Relaxed structures from a DFT study of these cases:
- HfCl4 adsorbed on a full inhibitor layer of bis(dimethylamino)dimethylsilane (bound by SiMe2(NMe2)2 + H* → SiC4H12N* + C2H7N; 2.1 per nm²), less one molecule per cell, on amorphous SiO2 with 4.1 OH per nm²
- the reaction O-H* + HfCl4 → O-HfCl3* + HCl at a full inhibitor layer of bis(dimethylamino)dimethylsilane (bound by SiMe2(NMe2)2 + H* → SiC4H12N* + C2H7N; 2.1 per nm²), less one molecule per cell, on amorphous SiO2 with 4.1 OH per nm²
- the reaction O-[C4H12NSi]* + HfCl4 → O-HfCl3* + [C4H12NSi]Cl at a full inhibitor layer of bis(dimethylamino)dimethylsilane (bound by SiMe2(NMe2)2 + H* → SiC4H12N* + C2H7N; 2.1 per nm²) on amorphous SiO2 with 4.1 OH per nm²
- the reaction O-[C4H12NSi]* + HfCl4 → O-HfCl3* + [C4H12NSi]Cl at a full inhibitor layer of bis(dimethylamino)dimethylsilane (bound by SiMe2(NMe2)2 + H* → SiC4H12N* + C2H7N; 2.1 per nm²), less one molecule per cell, on amorphous SiO2 with 4.1 OH per nm²
- the reaction O-H* + HfCl4 → O-HfCl3* + HCl at a full inhibitor layer of bis(dimethylamino)dimethylsilane (bound by SiMe2(NMe2)2 + H* → SiC4H12N* + C2H7N; 2.1 per nm²) on amorphous SiO2 with 4.1 OH per nm²
- HfCl4 adsorbed on a full inhibitor layer of bis(dimethylamino)dimethylsilane (bound by SiMe2(NMe2)2 + H* → SiC4H12N* + C2H7N; 2.1 per nm²) on amorphous SiO2 with 4.1 OH per nm²

They can include metastable forms and reference structures, such as a clean host or a free molecule. Learned potentials proposed many of the starting structures, and made any amorphous part.

A slab (C12H45N3O60Si32), relaxed in r2SCAN+rVV10 with the first 34 atoms held:
152
Lattice="12.0481 0 0 -0.1842 12.0409 0 0 0 27.5" pbc="T T F"
H 6.495 8.504 6
H 1.397 2.37 6.221
H 5.891 4.253 6.189
H 11.44 11.547 6.235
O 0.269 11.591 6.618
O 0.771 2.226 6.933
O 8.161 3.645 7.092
H 10.633 4.226 7.212
Si 6.606 3.958 7.436
Si 6.571 8.685 7.449
Si 0.771 0.764 7.654
O 7.192 10.182 7.743
H 2.94 4.14 7.884
Si 9.444 3.98 8.027
O 5.941 2.668 8.148
O 7.549 7.546 8.092
O 5.076 8.57 8.086
O 2.237 0.405 8.21
O 6.488 5.182 8.481
O 9.145 0.083 8.704
O 11.695 0.874 8.784
O 9.067 5.368 8.81
O 3.884 10.753 8.875
O 9.703 2.679 8.951
Si 7.654 6.183 8.968
Si 7.948 10.878 9
Si 3.326 0.06 9.347
Si 10.2 1.178 9.301
Si 4.285 9.267 9.312
O 8.806 9.659 9.647
O 2.968 8.441 9.835
O 6.863 11.426 10.101
O 5.329 9.28 10.562
O 2.308 11.819 10.685
Si 3.019 4.299 9.335
O 3.023 5.894 9.472
O 4.476 1.162 9.663
Si 5.369 2.513 9.666
O 4.388 3.743 9.992
O 1.809 3.609 10.168
O 7.319 6.458 10.523
Si 2.851 7.025 10.582
O 6.56 2.632 10.781
O 10.336 1.07 10.902
Si 9.192 9.477 11.215
O 1.409 6.802 11.287
O 10.675 10.02 11.455
O 11.742 3.229 11.559
O 4.134 7.038 11.59
Si 1.309 3.319 11.685
O 9.012 7.969 11.742
Si 7.091 11.487 11.706
Si 10.493 2.295 11.947
O 9.077 3.144 11.869
Si 4.972 8.405 11.92
O 7.968 0.853 12.024
Si 7.604 2.416 12.004
Si 7.67 7.083 11.967
Si 2.004 0.3 12.133
O 8.151 10.344 12.106
O 1.994 1.935 12.225
O 0.299 11.864 12.315
O 6.409 7.966 12.517
O 1.654 4.592 12.659
Si 1.127 6.139 12.748
O 5.843 11.361 12.723
Si 11.432 10.619 12.751
O 3.994 9.265 12.868
O 7.97 5.955 13.061
O 0.323 9.403 13.241
O 11.639 6.202 13.283
O 2.721 11.609 13.264
O 10.777 1.774 13.44
O 7.065 2.763 13.488
H 9.328 3.858 13.63
H 4.928 5.534 13.656
O 1.89 7.176 13.757
O 10.341 11.204 13.816
Si 3.358 10.282 13.961
Si 1.119 8.512 14.336
H 7.903 10.269 14.3
Si 5.931 11.331 14.382
Si 10.272 0.647 14.489
H 4.933 3.987 14.496
O 9.286 4.218 14.525
C 4.721 5.051 14.614
Si 8.537 5.66 14.555
O 8.717 0.984 14.753
H 3.652 5.168 14.808
Si 7.367 1.887 14.86
Si 11.273 6.532 14.866
O 2.287 9.481 14.885
O 7.131 10.367 14.867
O 4.54 10.743 14.94
O 6.187 0.789 14.957
O 9.672 6.755 14.976
H 5.838 8.156 15.133
O -0.029 7.932 15.321
O 7.358 5.619 15.638
O 11.864 5.354 15.761
O 11.087 0.7 15.865
Si 5.719 5.842 15.963
C 5.462 7.672 16.037
H 1.664 0.722 16.148
H 7.522 3.713 16.145
H 4.398 7.904 16.13
O 7.283 2.778 16.188
H 10.15 9.57 16.221
H 1.774 3.273 16.496
H 2.605 11.469 16.589
H 4.254 3.493 16.692
H 0.183 2.6 16.806
H 8.846 10.632 16.772
H 5.98 8.143 16.875
C 1.721 12.025 16.912
C 9.854 10.275 17
N 0.609 11.109 17.103
C 0.934 3.286 17.196
H 2.513 6.034 17.233
Si 11.039 11.698 17.157
Si 0.286 5.01 17.32
H 10.083 3.43 17.51
N 5.366 5.101 17.46
C 4.662 3.848 17.638
H 9.023 4.842 17.636
H 1.837 9.48 17.565
H 1.317 7.243 17.696
H 2.18 0.524 17.832
C 1.614 6.203 17.834
H 9.788 9.723 17.942
H 5.326 3.065 18.023
H 0.145 9.289 18.04
C 0.967 10.004 17.973
C 9.828 4.285 18.138
H 1.294 2.908 18.155
H 3.829 3.97 18.343
N 10.988 5.128 18.375
H 6.51 6.509 18.524
H 9.918 6.958 18.509
H 9.762 0.988 18.638
C 10.797 0.636 18.682
C 5.954 5.585 18.692
H 11.439 1.507 18.821
H 1.895 6.064 18.881
H 1.228 10.329 18.993
H 9.422 3.901 19.082
H 6.651 4.85 19.118
C 10.638 6.346 19.076
H 11.524 6.952 19.267
H 5.182 5.788 19.446
H 10.892 0.006 19.57
H 10.177 6.114 20.044

A slab (C12Cl4H45HfN3O60Si32), relaxed in r2SCAN+rVV10 with the first 34 atoms held:
157
Lattice="12.0481 0 0 -0.1842 12.0409 0 0 0 30" pbc="T T F"
H 6.495 8.504 6
H 1.397 2.37 6.221
H 5.891 4.253 6.189
H 11.44 11.547 6.235
O 0.269 11.591 6.618
O 0.771 2.226 6.933
O 8.161 3.645 7.092
H 10.633 4.226 7.212
Si 6.606 3.958 7.436
Si 6.571 8.685 7.449
Si 0.771 0.764 7.654
O 7.192 10.182 7.744
H 2.94 4.14 7.884
Si 9.444 3.98 8.027
O 5.941 2.668 8.148
O 7.549 7.546 8.092
O 5.076 8.57 8.086
O 2.237 0.405 8.21
O 6.488 5.182 8.481
O 9.145 0.083 8.704
O 11.695 0.874 8.784
O 9.067 5.368 8.81
O 3.884 10.753 8.875
O 9.703 2.679 8.951
Si 7.654 6.183 8.968
Si 7.948 10.878 9.001
Si 3.326 0.06 9.346
Si 10.2 1.178 9.301
Si 4.285 9.267 9.312
O 8.806 9.659 9.647
O 2.968 8.441 9.835
O 6.863 11.426 10.101
O 5.329 9.28 10.562
O 2.308 11.819 10.685
Si 3.016 4.305 9.335
O 3.009 5.899 9.484
O 4.475 1.164 9.664
Si 5.364 2.517 9.661
O 4.387 3.749 9.99
O 1.81 3.609 10.166
O 7.312 6.463 10.52
Si 2.838 7.03 10.596
O 6.571 2.642 10.757
O 10.348 1.087 10.903
Si 9.197 9.482 11.217
O 1.401 6.796 11.315
O 10.675 10.034 11.465
O 11.757 3.251 11.571
O 4.124 7.043 11.601
Si 1.327 3.325 11.69
O 9.01 7.971 11.738
Si 7.099 11.489 11.706
Si 10.504 2.315 11.946
O 9.085 3.161 11.866
Si 4.969 8.408 11.921
O 7.98 0.86 11.998
Si 7.619 2.423 11.968
Si 7.663 7.092 11.961
Si 2.016 0.308 12.135
O 8.159 10.349 12.109
O 2.011 1.942 12.223
O 0.307 11.885 12.317
O 6.406 7.972 12.52
O 1.699 4.589 12.666
O 5.867 11.366 12.742
Si 1.151 6.128 12.786
Si 11.447 10.635 12.754
O 4 9.28 12.865
O 7.953 5.952 13.049
O 0.357 9.419 13.21
O 2.741 11.624 13.261
O 10.778 1.803 13.442
O 11.69 6.118 13.395
O 7.054 2.753 13.45
H 9.338 3.89 13.73
O 1.908 7.193 13.767
O 10.372 11.223 13.836
Si 3.368 10.296 13.962
Si 1.136 8.539 14.327
H 7.936 10.275 14.359
Si 5.945 11.313 14.401
Si 10.302 0.67 14.501
H 4.441 5.453 14.495
O 9.225 4.28 14.607
Si 8.528 5.757 14.553
O 8.727 0.992 14.724
Si 7.36 1.845 14.783
Si 11.258 6.584 14.93
O 9.663 6.864 14.884
O 2.305 9.494 14.882
O 7.145 10.363 14.901
O 4.556 10.727 14.947
O 6.178 0.788 14.962
H 5.09 3.923 15.107
O -0.032 7.992 15.3
C 4.694 4.893 15.403
H 5.248 7.997 15.377
O 7.387 5.818 15.659
O 11.093 0.781 15.877
H 1.681 0.882 15.895
H 8.15 3.48 15.943
O 7.364 2.896 16.045
H 3.769 4.716 15.952
O 11.661 5.5 16.023
H 2.486 6.566 16.229
H 1.758 3.425 16.306
Si 5.912 5.898 16.365
C 5.427 7.685 16.41
H 10.326 9.635 16.361
H 2.735 11.75 16.383
C 1.986 0.192 16.684
H 6.218 8.331 16.795
H 9.013 10.705 16.89
N 0.771 11.229 16.914
H 4.509 7.883 16.965
C 10.027 10.367 17.115
C 1.95 6.594 17.179
Si 11.206 11.804 17.167
H 0.383 2.885 17.26
C 1.229 3.574 17.252
Si 0.612 5.31 17.346
H 1.524 7.591 17.295
H 2.138 9.757 17.51
H 2.217 0.782 17.583
Cl 4.749 2.333 17.655
C 1.232 10.244 17.882
N 6.195 5.268 18.039
H 2.67 6.462 17.986
H 0.47 9.477 18.039
H 1.915 3.298 18.054
Cl 9.186 3.838 18.059
H 8.072 6.277 18.106
H 11.09 7.437 18.083
H 9.979 9.861 18.083
Cl 7.682 0.638 18.302
Hf 6.976 2.895 18.299
H 4.142 4.791 18.348
C 11.259 0.746 18.737
H 10.439 1.463 18.716
C 7.172 6.182 18.708
C 4.924 5.386 18.812
N 11.806 5.593 18.792
H 0.138 1.29 18.933
H 4.614 6.434 18.867
H 6.724 7.169 18.854
H 1.477 10.69 18.86
C 11.126 6.85 19.006
H 10.09 6.681 19.328
H 11.088 0.074 19.583
H 0.22 3.777 19.733
H 7.444 5.775 19.682
H 5.079 5.022 19.826
H 11.616 7.464 19.776
C 11.799 4.735 19.957
H 10.773 4.53 20.286
Cl 6.787 3.161 20.623
H 0.291 5.193 20.798

A slab (C12Cl4H45HfN3O60Si32), relaxed in r2SCAN+rVV10 with the first 34 atoms held:
157
Lattice="12.0481 0 0 -0.1842 12.0409 0 0 0 30" pbc="T T F"
H 6.495 8.504 6
H 1.397 2.37 6.221
H 5.891 4.253 6.189
H 11.44 11.547 6.235
O 0.269 11.591 6.618
O 0.771 2.226 6.933
O 8.161 3.645 7.092
H 10.633 4.226 7.212
Si 6.606 3.958 7.436
Si 6.571 8.685 7.449
Si 0.771 0.764 7.654
O 7.192 10.182 7.744
H 2.94 4.14 7.884
Si 9.444 3.98 8.027
O 5.941 2.668 8.148
O 7.549 7.546 8.092
O 5.076 8.57 8.086
O 2.237 0.405 8.21
O 6.488 5.182 8.481
O 9.145 0.083 8.704
O 11.695 0.874 8.784
O 9.067 5.368 8.81
O 3.884 10.753 8.875
O 9.703 2.679 8.951
Si 7.654 6.183 8.968
Si 7.948 10.878 9.001
Si 3.326 0.06 9.346
Si 10.2 1.178 9.301
Si 4.285 9.267 9.312
O 8.806 9.659 9.647
O 2.968 8.441 9.835
O 6.863 11.426 10.101
O 5.329 9.28 10.562
O 2.308 11.819 10.685
Si 3.014 4.303 9.335
O 3.002 5.897 9.477
O 4.473 1.165 9.663
Si 5.364 2.517 9.661
O 4.386 3.749 9.99
O 1.808 3.608 10.169
O 7.316 6.469 10.516
Si 2.843 7.028 10.591
O 6.569 2.639 10.757
O 10.334 1.083 10.907
Si 9.199 9.495 11.217
O 1.404 6.798 11.312
O 10.669 10.062 11.481
O 11.755 3.238 11.573
O 4.135 7.031 11.587
Si 1.325 3.32 11.691
O 9.022 7.983 11.736
Si 7.087 11.491 11.704
Si 10.489 2.317 11.946
O 9.074 3.159 11.862
Si 4.98 8.395 11.918
O 7.938 0.867 12.048
Si 7.599 2.439 11.99
Si 7.685 7.087 11.953
Si 2.017 0.303 12.138
O 8.156 10.358 12.107
O 2.016 1.94 12.226
O 0.305 11.896 12.349
O 6.417 7.947 12.522
O 1.691 4.59 12.666
O 5.836 11.31 12.704
Si 1.149 6.132 12.781
Si 11.411 10.67 12.786
O 3.998 9.246 12.869
O 8.034 5.926 13.003
O 0.292 9.442 13.275
O 2.75 11.607 13.251
O 11.689 6.12 13.397
O 10.748 1.831 13.457
O 7.038 2.836 13.452
H 9.363 3.783 13.822
O 1.895 7.207 13.76
O 10.313 11.276 13.84
Si 3.378 10.28 13.955
Si 1.122 8.547 14.34
H 7.923 10.283 14.285
Si 5.94 11.326 14.363
Si 10.228 0.718 14.523
Si 8.54 5.737 14.526
O 9.276 4.275 14.649
O 6.13 0.813 14.843
O 8.684 1.128 14.784
Si 7.274 1.947 14.827
H 4.189 5.464 14.79
Si 11.277 6.565 14.94
O 9.678 6.824 14.926
O 2.303 9.495 14.88
O 7.175 10.423 14.875
O 4.571 10.707 14.938
H 5.004 3.945 15.199
O -0.012 7.965 15.336
O 7.336 5.854 15.546
H 5.27 8.026 15.523
C 4.624 4.879 15.607
H 1.57 0.961 15.764
O 11.036 0.797 15.898
O 11.719 5.467 16.013
O 7.087 2.911 16.08
H 9.516 3.668 16.226
H 2.699 11.902 16.225
H 3.822 4.639 16.306
H 2.482 6.57 16.316
H 10.391 9.591 16.294
Si 5.952 5.888 16.404
C 5.448 7.666 16.541
C 1.945 0.314 16.559
H 1.885 3.471 16.617
H 9.051 10.621 16.831
N 0.79 11.316 16.875
H 6.222 8.31 16.962
H 4.522 7.816 17.098
C 10.073 10.305 17.055
Si 11.194 11.784 17.143
H 0.389 2.918 17.342
C 1.965 6.607 17.276
H 2.192 0.942 17.427
Si 0.582 5.366 17.413
H 1.606 7.625 17.424
H 2.221 9.885 17.428
Cl 9.585 3.419 17.53
C 1.206 3.63 17.458
H 8.473 5.891 17.805
C 1.341 10.384 17.847
Hf 6.905 2.787 18.042
N 6.451 5.233 18.018
H 10.035 9.788 18.018
Cl 7.499 0.49 18.073
H 2.696 6.406 18.064
H 11.311 7.68 18.062
H 0.604 9.619 18.103
Cl 4.603 2.403 18.267
H 1.757 3.389 18.369
C 7.635 6.016 18.485
H 7.387 7.08 18.552
H 4.429 5.054 18.662
C 11.175 0.603 18.778
N 11.685 5.742 18.784
H 1.655 10.882 18.778
H 11.803 1.491 18.865
H 10.141 0.886 18.977
C 5.362 5.496 19.004
C 11.181 7.087 18.97
H 5.231 6.573 19.145
H 10.109 7.078 19.203
H 7.927 5.662 19.473
H 11.298 11.952 19.569
H 11.792 3.864 19.714
H 11.69 7.61 19.793
C 11.407 4.866 19.901
H 5.623 5.048 19.963
H 10.327 4.776 20.08
Cl 7.697 3.187 20.276
H 11.867 5.239 20.826

A slab (C12Cl3H44HfN3O60Si32), relaxed in r2SCAN+rVV10 with the first 34 atoms held:
155
Lattice="12.0481 0 0 -0.1842 12.0409 0 0 0 30" pbc="T T F"
H 6.495 8.504 6
H 1.397 2.37 6.221
H 5.891 4.253 6.189
H 11.44 11.547 6.235
O 0.269 11.591 6.618
O 0.771 2.226 6.933
O 8.161 3.645 7.092
H 10.633 4.226 7.212
Si 6.606 3.958 7.436
Si 6.571 8.685 7.449
Si 0.771 0.764 7.654
O 7.192 10.182 7.744
H 2.94 4.14 7.884
Si 9.444 3.98 8.027
O 5.941 2.668 8.148
O 7.549 7.546 8.092
O 5.076 8.57 8.086
O 2.237 0.405 8.21
O 6.488 5.182 8.481
O 9.145 0.083 8.704
O 11.695 0.874 8.784
O 9.067 5.368 8.81
O 3.884 10.753 8.875
O 9.703 2.679 8.951
Si 7.654 6.183 8.968
Si 7.948 10.878 9.001
Si 3.326 0.06 9.346
Si 10.2 1.178 9.301
Si 4.285 9.267 9.312
O 8.806 9.659 9.647
O 2.968 8.441 9.835
O 6.863 11.426 10.101
O 5.329 9.28 10.562
O 2.308 11.819 10.685
Si 3.014 4.3 9.336
O 3.002 5.894 9.481
O 4.474 1.165 9.665
Si 5.368 2.517 9.667
O 4.387 3.749 9.99
O 1.811 3.6 10.17
O 7.296 6.483 10.505
Si 2.846 7.028 10.592
O 6.558 2.642 10.784
O 10.331 1.069 10.904
Si 9.197 9.486 11.215
O 1.411 6.802 11.318
O 10.68 10.026 11.467
O 11.751 3.225 11.567
O 4.135 7.036 11.591
Si 1.318 3.311 11.69
O 9.012 7.977 11.734
Si 7.087 11.488 11.706
Si 10.493 2.296 11.948
O 9.08 3.144 11.863
Si 7.672 7.087 11.946
Si 4.979 8.401 11.922
Si 7.601 2.435 12.009
Si 2.01 0.295 12.137
O 7.936 0.863 12.051
O 8.163 10.359 12.105
O 2.003 1.93 12.231
O 0.304 11.866 12.329
O 6.415 7.957 12.526
O 1.678 4.581 12.666
O 5.837 11.318 12.712
Si 1.142 6.125 12.777
Si 11.43 10.626 12.767
O 3.998 9.25 12.878
O 8.009 5.907 12.967
O 0.317 9.405 13.259
O 2.729 11.599 13.262
O 10.772 1.785 13.446
O 11.669 6.139 13.355
O 7.079 2.816 13.495
H 9.357 3.846 13.682
O 1.896 7.172 13.782
O 10.339 11.22 13.829
Si 3.365 10.276 13.965
Si 1.121 8.515 14.349
H 7.897 10.255 14.305
Si 5.931 11.329 14.371
Si 10.27 0.664 14.506
Si 8.532 5.682 14.484
O 9.28 4.246 14.557
H 4.227 5.34 14.726
O 8.719 1.027 14.776
Si 7.36 1.907 14.846
O 6.165 0.817 14.864
Si 11.234 6.553 14.898
O 9.636 6.814 14.894
O 2.297 9.475 14.891
O 7.136 10.386 14.88
O 4.549 10.735 14.945
H 4.99 3.807 15.151
O -0.03 7.935 15.332
O 7.291 5.79 15.472
C 4.622 4.748 15.559
H 5.218 7.939 15.661
O 11.079 0.718 15.884
O 11.66 5.422 15.937
H 1.636 0.8 16.072
O 7.254 2.805 16.177
H 3.793 4.526 16.231
H 10.185 9.565 16.188
Si 5.947 5.747 16.374
H 1.606 3.224 16.516
H 2.429 6.293 16.523
H 2.651 11.605 16.493
C 5.399 7.496 16.646
C 1.918 0.06 16.823
H 8.897 10.624 16.791
C 9.908 10.257 16.985
N 0.671 11.12 16.992
H 0.027 2.732 17.111
H 6.156 8.118 17.127
Si 11.093 11.679 17.138
H 4.469 7.574 17.212
C 0.888 3.367 17.329
Si 0.386 5.139 17.368
C 1.847 6.296 17.448
H 1.989 9.58 17.511
H 8.637 5.061 17.603
H 1.527 7.323 17.631
H 2.16 0.591 17.755
H 9.861 9.696 17.923
C 1.083 10.059 17.896
Cl 6.941 0.26 18.044
Hf 6.626 2.611 18.007
N 6.519 5.03 17.95
H 7.936 6.645 17.982
H 10.935 7.403 17.958
H 0.303 9.3 17.972
H 1.364 3.022 18.247
C 7.89 5.574 18.207
Cl 4.303 2.573 18.304
H 2.509 6.005 18.269
C 10.951 0.548 18.727
H 9.958 1.003 18.736
N 11.341 5.462 18.659
H 4.597 5.287 18.825
H 11.69 1.328 18.916
C 10.989 6.849 18.899
H 1.311 10.426 18.91
C 5.639 5.506 19.054
H 5.755 6.583 19.203
H 8.135 5.424 19.256
H 10.006 6.92 19.379
H 11.492 3.613 19.64
H 11.708 7.366 19.555
H 10.805 11.887 19.565
Cl 7.939 2.91 19.949
C 11.298 4.66 19.867
H 5.904 4.996 19.982
H 10.303 4.713 20.321
H -0.023 4.992 20.625

A slab (C12Cl4H45HfN3O60Si32), relaxed in r2SCAN+rVV10 with the first 34 atoms held:
157
Lattice="12.0481 0 0 -0.1842 12.0409 0 0 0 30" pbc="T T F"
H 6.495 8.504 6
H 1.397 2.37 6.221
H 5.891 4.253 6.189
H 11.44 11.547 6.235
O 0.269 11.591 6.618
O 0.771 2.226 6.933
O 8.161 3.645 7.092
H 10.633 4.226 7.212
Si 6.606 3.958 7.436
Si 6.571 8.685 7.449
Si 0.771 0.764 7.654
O 7.192 10.182 7.744
H 2.94 4.14 7.884
Si 9.444 3.98 8.027
O 5.941 2.668 8.148
O 7.549 7.546 8.092
O 5.076 8.57 8.086
O 2.237 0.405 8.21
O 6.488 5.182 8.481
O 9.145 0.083 8.704
O 11.695 0.874 8.784
O 9.067 5.368 8.81
O 3.884 10.753 8.875
O 9.703 2.679 8.951
Si 7.654 6.183 8.968
Si 7.948 10.878 9.001
Si 3.326 0.06 9.346
Si 10.2 1.178 9.301
Si 4.285 9.267 9.312
O 8.806 9.659 9.647
O 2.968 8.441 9.835
O 6.863 11.426 10.101
O 5.329 9.28 10.562
O 2.308 11.819 10.685
Si 2.962 4.31 9.327
O 2.962 5.905 9.471
O 4.471 1.171 9.67
Si 5.341 2.544 9.665
O 4.326 3.751 9.975
O 1.741 3.634 10.158
O 7.334 6.475 10.522
Si 2.838 7.031 10.591
O 6.483 2.765 10.813
O 10.343 1.116 10.904
Si 9.207 9.519 11.22
O 1.415 6.809 11.344
O 10.686 10.076 11.468
O 4.136 7.026 11.583
Si 1.298 3.335 11.692
O 11.732 3.266 11.653
Si 7.1 11.503 11.709
O 9.032 3.187 11.799
O 9.026 8.009 11.75
O 7.87 0.927 11.888
Si 4.987 8.389 11.91
Si 10.435 2.349 11.965
Si 7.572 2.489 11.985
Si 7.707 7.091 11.962
Si 2.026 0.339 12.116
O 8.213 10.422 12.103
O 2.033 1.968 12.206
O 0.319 11.929 12.299
O 6.413 7.928 12.527
O 1.733 4.584 12.672
Si 11.514 10.641 12.729
Si 1.191 6.119 12.803
O 3.988 9.25 12.849
O 5.896 11.288 12.775
O 8.074 5.932 13.013
O 0.488 9.419 13.037
O 2.759 11.652 13.241
O 10.697 1.736 13.429
O 11.741 6.107 13.435
O 7.069 2.739 13.529
O 1.946 7.184 13.799
Si 3.367 10.302 13.914
O 10.594 11.169 13.973
Si 1.161 8.566 14.232
O 8.562 0.617 14.342
H 4.565 5.503 14.294
Si 10.182 0.585 14.443
Si 5.944 11.253 14.43
O 9.425 4.192 14.453
Si 8.674 5.623 14.479
Si 7.412 1.694 14.752
H 0.974 1.753 14.942
H 4.943 3.908 14.93
Si 11.346 6.638 14.948
O 2.272 9.549 14.853
O 4.52 10.696 14.941
O 6.122 0.743 14.968
O 9.737 6.748 14.982
O 7.076 10.24 14.95
C 4.687 4.929 15.22
O -0.073 8.134 15.178
H 9.804 3.951 15.316
H 3.28 0.747 15.493
O 7.453 5.667 15.532
H 1.736 3.206 15.593
H 3.717 4.926 15.723
H 7.648 10.515 15.683
C 1.146 2.323 15.866
O 10.497 0.995 15.965
H 5.296 8.04 15.994
O -0.048 5.731 16.105
H 3.742 2.263 16.24
O 7.808 2.326 16.184
H 0.187 2.664 16.243
Si 6.007 5.734 16.218
C 3.239 1.308 16.431
H 2.59 7.098 16.545
H 11.573 11.005 16.598
H 1.179 10.386 16.732
C 5.623 7.422 16.837
N 1.869 1.556 16.867
H 3.819 0.763 17.176
H 6.938 3.873 17.341
H 6.509 7.905 17.253
H 1.566 8.336 17.272
C 0.367 10.874 17.275
Hf 9.223 1.605 17.391
C 1.944 7.322 17.398
H 10.982 8.308 17.428
Cl 10.032 3.904 17.506
Si 0.582 6.066 17.622
H 4.822 7.444 17.577
Cl 8.381 11.295 17.637
H 4.649 3.407 17.656
H 2.136 4.165 17.687
N 6.362 4.648 17.706
Si 1.19 0.422 17.953
H 9.568 7.462 18.057
H 0.054 10.22 18.092
H 8.037 5.842 18.196
H 2.559 7.321 18.303
C 10.59 7.79 18.304
C 5.166 4.053 18.361
C 1.358 4.549 18.351
H 0.656 3.737 18.524
H 4.5 4.855 18.679
C 7.195 5.381 18.706
N 11.437 6.679 18.686
Cl 11.535 1.283 18.944
H 3.029 11.54 19.028
H 10.508 8.525 19.115
H 5.49 3.469 19.22
H 6.576 6.141 19.18
H 1.83 4.806 19.304
C 2.372 0.115 19.351
H 7.565 4.666 19.438
Cl 8.053 2.015 19.506
H 2.766 1.048 19.758
H 9.964 5.671 19.823
C 10.996 6.038 19.905
H 11.622 5.181 20.147
H 1.677 11.62 20.154
H 11.035 6.741 20.748

A slab (C8Cl3H33HfN2O60Si31), relaxed in r2SCAN+rVV10 with the first 34 atoms held:
138
Lattice="12.0481 0 0 -0.1842 12.0409 0 0 0 30" pbc="T T F"
H 6.495 8.504 6
H 1.397 2.37 6.221
H 5.891 4.253 6.189
H 11.44 11.547 6.235
O 0.269 11.591 6.618
O 0.771 2.226 6.933
O 8.161 3.645 7.092
H 10.633 4.226 7.212
Si 6.606 3.958 7.436
Si 6.571 8.685 7.449
Si 0.771 0.764 7.654
O 7.192 10.182 7.744
H 2.94 4.14 7.884
Si 9.444 3.98 8.027
O 5.941 2.668 8.148
O 7.549 7.546 8.092
O 5.076 8.57 8.086
O 2.237 0.405 8.21
O 6.488 5.182 8.481
O 9.145 0.083 8.704
O 11.695 0.874 8.784
O 9.067 5.368 8.81
O 3.884 10.753 8.875
O 9.703 2.679 8.951
Si 7.654 6.183 8.968
Si 7.948 10.878 9.001
Si 3.326 0.06 9.346
Si 10.2 1.178 9.301
Si 4.285 9.267 9.312
O 8.806 9.659 9.647
O 2.968 8.441 9.835
O 6.863 11.426 10.101
O 5.329 9.28 10.562
O 2.308 11.819 10.685
Si 2.971 4.304 9.328
O 2.971 5.899 9.472
O 4.472 1.17 9.669
Si 5.344 2.54 9.662
O 4.337 3.751 9.979
O 1.759 3.61 10.156
O 7.31 6.472 10.516
Si 2.842 7.029 10.586
O 6.5 2.758 10.794
O 10.352 1.11 10.904
Si 9.2 9.506 11.223
O 1.415 6.805 11.329
O 10.685 10.029 11.507
O 11.733 3.274 11.629
O 4.135 7.038 11.584
Si 1.3 3.319 11.687
O 9.007 7.993 11.74
Si 7.101 11.503 11.71
O 9.048 3.187 11.784
O 7.881 0.925 11.891
Si 4.982 8.402 11.919
Si 10.447 2.351 11.953
Si 7.588 2.491 11.964
Si 7.687 7.083 11.955
Si 2.009 0.304 12.126
O 8.207 10.414 12.102
O 1.991 1.936 12.217
O 0.321 11.842 12.314
O 6.406 7.928 12.533
O 1.737 4.574 12.659
Si 1.2 6.113 12.785
Si 11.488 10.591 12.788
O 5.896 11.294 12.775
O 4 9.253 12.882
O 8.043 5.909 12.994
O 0.377 9.338 13.206
O 2.736 11.62 13.253
O 10.723 1.75 13.423
O 11.752 6.113 13.412
O 7.082 2.773 13.494
H 4.758 5.901 13.708
O 1.977 7.157 13.78
H 5.275 4.241 13.989
Si 3.355 10.291 13.954
O 10.561 11.182 13.996
Si 1.176 8.49 14.328
Si 10.184 0.612 14.435
O 8.569 0.66 14.356
Si 5.917 11.31 14.429
O 9.436 4.238 14.466
C 4.832 5.118 14.467
Si 8.663 5.662 14.465
Si 7.417 1.749 14.742
H 3.814 4.872 14.771
O 6.11 0.81 14.927
Si 11.319 6.548 14.945
O 9.727 6.815 14.897
O 2.286 9.504 14.895
O 7.073 10.321 14.966
O 4.503 10.749 14.96
H 9.928 4.063 15.279
O 0.059 7.925 15.355
O 7.458 5.731 15.53
H 5.561 8.077 15.831
H 7.473 10.55 15.813
Si 5.881 5.711 15.856
O 10.516 1.036 15.965
O 11.702 5.414 16.018
O 7.817 2.431 16.13
H 4.773 2.885 16.096
H 2.619 6.106 16.086
H 1.513 3.083 16.434
C 5.442 7.325 16.62
H 6.777 3.793 16.874
H 4.426 7.404 16.998
C 4.802 3.352 17.078
N 5.922 4.33 17.136
C 2.165 6.222 17.071
H 1.949 7.284 17.211
H 3.862 3.863 17.272
Si 0.642 5.183 17.348
Hf 9.285 1.606 17.369
C 1.081 3.383 17.394
H 6.145 7.595 17.41
H 0.217 2.745 17.577
H 4.966 2.579 17.828
H 2.9 5.949 17.835
Cl 7.572 11.866 17.853
Cl 9.372 3.926 18.036
H 11.602 7.614 18.014
H 1.807 3.157 18.179
C 6.115 4.839 18.521
H 6.978 5.499 18.544
H 5.219 5.375 18.83
N -0.084 5.693 18.798
C 11.413 7.027 18.915
H 10.325 6.993 19.067
Cl 10.652 1.048 19.249
H 6.295 3.997 19.189
H 0.06 3.866 19.827
H 11.85 7.57 19.763
C 11.799 4.897 19.995
H 10.748 4.869 20.307
H 0.339 5.309 20.827
